Relaxed structures from a DFT study of gaseous Al(NEtMe2); name: (ethyldimethylamine)aluminium

They can include metastable forms and fragments. An ion may have rearranged or come apart. Learned potentials proposed many of the starting structures.

The neutral form of Al(NEtMe2) (1 Al, 4 C, 11 H and 1 N atoms, doublet), relaxed in ωB97X-D3(BJ):
17
pbc="F F F"
Al -2.43 -0.574 0.351
C -0.275 1.621 -1.185
C 0.23 0.198 -0.993
N -0.204 -0.404 0.284
C 0.321 0.319 1.45
C 0.202 -1.814 0.344
H -1.372 1.664 -1.076
H -0.032 1.964 -2.202
H 0.177 2.331 -0.478
H -0.177 -0.441 -1.791
H 1.335 0.164 -1.06
H -0.085 1.338 1.481
H -0.005 -0.195 2.365
H 1.427 0.365 1.425
H 1.301 -1.919 0.356
H -0.208 -2.271 1.258
H -0.205 -2.346 -0.528

The cation of Al(NEtMe2) (1 Al, 4 C, 11 H and 1 N atoms, charge +1, singlet), relaxed in ωB97X-D3(BJ):
17
pbc="F F F"
Al -2.297 -0.471 0.34
C -0.276 1.625 -1.181
C 0.203 0.19 -1.009
N -0.225 -0.428 0.283
C 0.27 0.32 1.464
C 0.226 -1.841 0.346
H -1.37 1.726 -1.052
H -0.05 1.96 -2.203
H 0.217 2.322 -0.49
H -0.204 -0.448 -1.812
H 1.302 0.128 -1.079
H -0.154 1.333 1.484
H -0.03 -0.207 2.382
H 1.369 0.393 1.441
H 1.326 -1.895 0.339
H -0.144 -2.311 1.27
H -0.161 -2.395 -0.522
